Relaxed crystal structures

CaTi4N6 (Cmcm), relaxed in HSE06:
{"group": "Cmcm", "cell": {"a": 2.982, "b": 9.914, "c": 15.607}, "sites": [["Ca", "4c", 0, 0.1519, 0.25], ["Ti", "8f", 0, 0.1039, 0.6379], ["Ti", "8f", 0, 0.3701, 0.5492], ["N", "4a", 0, 0, 0], ["N", "4c", 0, 0.8339, 0.25], ["N", "8f", 0, 0.2629, 0.0816], ["N", "8f", 0, 0.4726, 0.6511]]}

CaPbTi2O6 (Amm2), relaxed in HSE06:
{"group": "Amm2", "cell": {"a": 3.726, "b": 7.52, "c": 9.187}, "sites": [["Ca", "2a", 0, 0, 0], ["Pb", "2a", 0, 0, 0.4802], ["Ti", "4e", 0.5, 0.2457, 0.7121], ["O", "2b", 0.5, 0, 0.1794], ["O", "2b", 0.5, 0, 0.6351], ["O", "4d", 0, 0.246, 0.6515], ["O", "4e", 0.5, 0.2047, 0.8981]]}

CaPbTi2O6 (Pmc21), relaxed in HSE06:
{"group": "Pmc2_1", "cell": {"a": 7.721, "b": 5.507, "c": 5.569}, "sites": [["Ca", "2a", 0, 0.7486, 0.06], ["Pb", "2b", 0.5, 0.7525, 0.0518], ["Ti", "4c", 0.2424, 0.753, 0.539], ["O", "2a", 0, 0.8085, 0.4911], ["O", "2b", 0.5, 0.7193, 0.4963], ["O", "4c", 0.2118, 0.4735, 0.2769], ["O", "4c", 0.2604, 0.027, 0.7265]]}

CaPbTi2O6 (Amm2), relaxed in PBEsol:
{"group": "Amm2", "cell": {"a": 3.756, "b": 7.547, "c": 8.775}, "sites": [["Ca", "2a", 0, 0, 0], ["Pb", "2a", 0, 0, 0.4721], ["Ti", "4e", 0.5, 0.2449, 0.7124], ["O", "2b", 0.5, 0, 0.1877], ["O", "2b", 0.5, 0, 0.636], ["O", "4d", 0, 0.2468, 0.6567], ["O", "4e", 0.5, 0.204, 0.9097]]}

CaPbTi2O6 (Pmc21), relaxed in PBEsol:
{"group": "Pmc2_1", "cell": {"a": 7.72, "b": 5.482, "c": 5.52}, "sites": [["Ca", "2a", 0, 0.748, 0.055], ["Pb", "2b", 0.5, 0.7524, 0.029], ["Ti", "4c", 0.2426, 0.7525, 0.5302], ["O", "2a", 0, 0.8153, 0.4864], ["O", "2b", 0.5, 0.7127, 0.4964], ["O", "4c", 0.2082, 0.4708, 0.2797], ["O", "4c", 0.2633, 0.0315, 0.7208]]}

Ca3PbTi4O12 (Pm), relaxed in HSE06:
{"group": "Pm", "cell": {"a": 5.443, "b": 7.668, "c": 5.493, "beta": 89.49}, "sites": [["Ca", "1a", 0, 0, 0], ["Ca", "1a", 0.488, 0, 0.506], ["Ca", "1b", 0.4891, 0.5, 0.5638], ["Pb", "1b", 0.9902, 0.5, 0.0391], ["Ti", "2c", 0.4939, 0.2441, 0.0312], ["Ti", "2c", 0.9854, 0.2474, 0.5277], ["O", "1a", 0.5681, 0, 0.0787], ["O", "1a", 0.9332, 0, 0.5582], ["O", "1b", 0.0597, 0.5, 0.5639], ["O", "1b", 0.4589, 0.5, 0.0266], ["O", "2c", 0.2143, 0.2127, 0.2707], ["O", "2c", 0.2864, 0.2099, 0.7721], ["O", "2c", 0.7077, 0.282, 0.3471], ["O", "2c", 0.7819, 0.2645, 0.8354]]}

SrCa2Ti2O7 (Cmc21), relaxed in HSE06:
{"group": "Cmc2_1", "cell": {"a": 19.374, "b": 5.509, "c": 5.464}, "sites": [["Sr", "4a", 0, 0.2476, 0.02], ["Ca", "8b", 0.1863, 0.2316, 0.0406], ["Ti", "8b", 0.1026, 0.2507, 0.5295], ["O", "4a", 0, 0.2912, 0.5189], ["O", "8b", 0.0923, 0.0085, 0.2594], ["O", "8b", 0.1112, 0.4873, 0.7824], ["O", "8b", 0.1994, 0.195, 0.507]]}

BaCaTi2O6 (Amm2), relaxed in HSE06:
{"group": "Amm2", "cell": {"a": 3.797, "b": 7.61, "c": 8.847}, "sites": [["Ba", "2a", 0, 0, 0], ["Ca", "2a", 0, 0, 0.4348], ["Ti", "4e", 0.5, 0.2374, 0.7303], ["O", "2b", 0.5, 0, 0.2494], ["O", "2b", 0.5, 0, 0.7966], ["O", "4d", 0, 0.2454, 0.2742], ["O", "4e", 0.5, 0.2118, 0.5325]]}

BaCaTi2O6 (Amm2), relaxed in HSE06:
{"group": "Amm2", "cell": {"a": 7.77, "b": 5.567, "c": 5.63}, "sites": [["Ca", "2a", 0, 0, 0.054], ["Ba", "2b", 0.5, 0, 0.012], ["Ti", "4c", 0.2422, 0, 0.5261], ["O", "2a", 0, 0, 0.4802], ["O", "2b", 0.5, 0, 0.4992], ["O", "8f", 0.2373, 0.2509, 0.2413]]}

SrCa3Ti4O12 (Pm), relaxed in HSE06:
{"group": "Pm", "cell": {"a": 5.414, "b": 7.661, "c": 5.449, "beta": 89.86}, "sites": [["Sr", "1a", -0.004, 0, -0.0043], ["Ca", "1a", 0.4852, 0, 0.5113], ["Ca", "1b", 0.4954, 0.5, 0.4486], ["Ca", "1b", 0.9849, 0.5, 0.9379], ["Ti", "2c", 0.4849, 0.2516, 0.978], ["Ti", "2c", 0.9875, 0.2537, 0.4717], ["O", "1a", 0.5461, 0, 0.9567], ["O", "1a", 0.9296, 0, 0.4783], ["O", "1b", 0.0648, 0.5, 0.4867], ["O", "1b", 0.4267, 0.5, 0.0036], ["O", "2c", 0.2206, 0.2274, 0.7585], ["O", "2c", 0.2861, 0.2141, 0.2659], ["O", "2c", 0.7181, 0.2895, 0.697], ["O", "2c", 0.7848, 0.2855, 0.1942]]}
